Relaxed structures: In(101) on Mo-ended MoC(0001) (tungsten carbide structure)

The metal film is strained to fit the substrate, and the learned potential PET-MAD placed it. DFT then relaxed the substrate's upper half and the film's two nearest planes, with the rest of the film rigid.

The strained film alone (28 In atoms), relaxed in r2SCAN+rVV10:
28
Lattice="8.7179 0 0 4.3589 7.5499 0 0 0 28.3067" pbc="T T F"
In 4.663 3.49 15.003
In 7.793 4.574 15.049
In 5.315 6.71 15.013
In 4.109 0.273 15.093
In 7.183 1.365 15.083
In 1.57 2.401 15.07
In 10.929 5.64 15.054
In 2.145 0.657 17.72
In 5.276 1.743 17.738
In 8.385 2.821 17.724
In 2.783 3.887 17.711
In 5.869 4.972 17.725
In 9.01 6.044 17.72
In 12.134 7.128 17.705
In 8.984 0.937 20.329
In 3.38 2.015 20.329
In 6.493 3.094 20.329
In 9.607 4.173 20.329
In 4.003 5.251 20.329
In 7.116 6.33 20.329
In 10.23 7.408 20.329
In 3.942 0.392 23.029
In 7.056 1.471 23.029
In 10.169 2.549 23.029
In 4.565 3.628 23.029
In 7.678 4.707 23.029
In 10.792 5.785 23.029
In 5.187 6.864 23.029

The substrate's slab alone (27 C and 27 Mo atoms), relaxed in r2SCAN+rVV10:
54
Lattice="8.7179 0 0 4.3589 7.5499 0 0 0 28.3067" pbc="T T F"
C 1.454 0.84 5.5
C 4.36 0.84 5.5
C 7.266 0.84 5.5
C 2.907 3.357 5.5
C 5.813 3.357 5.5
C 8.719 3.357 5.5
C 4.36 5.873 5.5
C 7.266 5.873 5.5
C 10.172 5.873 5.5
Mo 0 0.001 6.581
Mo 2.906 0.001 6.581
Mo 5.812 0.001 6.581
Mo 1.453 2.517 6.581
Mo 4.359 2.517 6.581
Mo 7.265 2.517 6.581
Mo 2.906 5.034 6.581
Mo 5.812 5.034 6.581
Mo 8.718 5.034 6.581
C 1.453 0.839 8.069
C 4.359 0.839 8.069
C 7.265 0.839 8.069
C 2.906 3.355 8.069
C 5.812 3.355 8.069
C 8.718 3.355 8.069
C 4.359 5.872 8.069
C 7.265 5.872 8.069
C 10.171 5.872 8.069
Mo 0 0 9.434
Mo 2.906 0 9.434
Mo 5.812 0 9.434
Mo 1.453 2.517 9.434
Mo 4.359 2.517 9.434
Mo 7.265 2.517 9.434
Mo 2.906 5.033 9.434
Mo 5.812 5.033 9.434
Mo 8.718 5.033 9.434
C 1.453 0.839 10.896
C 4.359 0.839 10.896
C 7.265 0.839 10.896
C 2.906 3.356 10.896
C 5.812 3.356 10.896
C 8.718 3.356 10.896
C 4.359 5.872 10.896
C 7.265 5.872 10.896
C 10.171 5.872 10.896
Mo 0 0 12.217
Mo 2.906 0 12.217
Mo 5.812 0 12.217
Mo 1.453 2.517 12.217
Mo 4.359 2.517 12.217
Mo 7.265 2.517 12.217
Mo 2.906 5.033 12.217
Mo 5.812 5.033 12.217
Mo 8.718 5.033 12.217

The strained film alone (28 In atoms), relaxed in r2SCAN+rVV10:
28
Lattice="8.7179 0 0 4.3589 7.5499 0 0 0 28.3067" pbc="T T F"
In 7.266 0.504 14.609
In 1.662 1.582 14.609
In 4.776 2.661 14.609
In 7.889 3.739 14.609
In 11.003 4.818 14.609
In 5.398 5.896 14.609
In 8.512 6.975 14.609
In 5.381 1.001 17.288
In 8.494 2.08 17.288
In 2.89 3.158 17.288
In 6.004 4.237 17.288
In 9.117 5.315 17.288
In 12.231 6.394 17.288
In 6.626 7.473 17.288
In 0.32 0.404 19.911
In 3.434 1.482 19.911
In 6.547 2.561 19.911
In 9.661 3.639 19.911
In 4.057 4.718 19.911
In 7.17 5.796 19.911
In 10.284 6.875 19.911
In 7.11 0.938 22.61
In 1.505 2.016 22.61
In 4.619 3.095 22.61
In 7.732 4.174 22.61
In 10.846 5.252 22.61
In 5.242 6.331 22.61
In 8.355 7.409 22.61
